Relaxed surfaces of Zr3Cu4Sn4 (I-42m)

Miller indices refer to the conventional cell with roughly a = 6.2 Å, c = 12.3 Å. A slab's termination, or an adsorbate's site, needn't be the most stable one. Unless it was free, the lattice is the bulk crystal's, which may come from another functional.

A (100) slab (16 Cu, 16 Sn and 12 Zr atoms), relaxed in r2SCAN with the first 22 atoms held:
44
Lattice="6.1534 0 0 0 12.2889 0 0 0 25.7861" pbc="T T F"
Cu 4.597 1.533 10.577
Cu 1.521 4.612 10.612
Cu 4.633 7.677 10.612
Cu 1.556 10.756 10.577
Sn 3.077 0 12.133
Sn 0 2.957 12.133
Zr 3.077 3.072 12.133
Zr 0 6.144 12.133
Sn 3.077 6.144 12.133
Zr 3.077 9.217 12.133
Sn 0 9.332 12.133
Cu 1.556 1.533 13.689
Cu 4.633 4.612 13.653
Cu 1.521 7.677 13.653
Cu 4.597 10.756 13.689
Sn 0 0 15.209
Zr 3.077 0 15.209
Zr 0 3.072 15.209
Sn 3.077 3.187 15.209
Sn 0 6.144 15.209
Sn 3.077 9.102 15.209
Zr 0 9.217 15.209
Cu 1.444 1.583 7.649
Cu 4.709 10.706 7.649
Sn 0 6.144 8.81
Sn 3.008 3.121 8.885
Sn 3.146 9.168 8.885
Sn 0 0 9.006
Zr 3.077 0 9.137
Zr 5.97 3.194 9.098
Zr 0.183 9.095 9.098
Cu 4.035 5.217 9.907
Cu 2.119 7.071 9.907
Cu 1.567 4.647 16.719
Cu 4.587 7.642 16.719
Cu 4.63 1.532 16.767
Cu 1.523 10.757 16.767
Zr 3.202 3.15 18.238
Zr 0 6.144 18.231
Zr 2.952 9.139 18.238
Sn 3.077 0 18.342
Sn 3.077 6.144 18.341
Sn 0.121 3.031 18.356
Sn 6.032 9.258 18.356

A (001) slab (8 Cu, 8 Sn and 6 Zr atoms), relaxed in r2SCAN with the first 9 atoms held:
22
Lattice="6.1534 0 0 0 6.1534 0 0 0 27.2889" pbc="T T F"
Zr 0 0 12.112
Sn 3.077 0 12.112
Sn 0 3.077 12.112
Cu 1.521 1.521 13.644
Cu 4.633 4.633 13.644
Sn 3.077 3.077 15.069
Zr 3.077 0 15.184
Zr 0 3.077 15.184
Sn 0 0 15.299
Cu 1.551 1.551 7.73
Sn 6.132 6.132 8.894
Sn 3.085 3.085 9.012
Zr 6.052 3.173 9.125
Zr 3.173 6.052 9.125
Cu 4.593 1.559 10.616
Cu 1.559 4.593 10.616
Cu 4.589 1.512 16.783
Cu 1.512 4.589 16.783
Cu 5.079 5.079 17.408
Zr 3.159 3.159 18.255
Sn 2.938 0.074 18.399
Sn 0.074 2.938 18.399
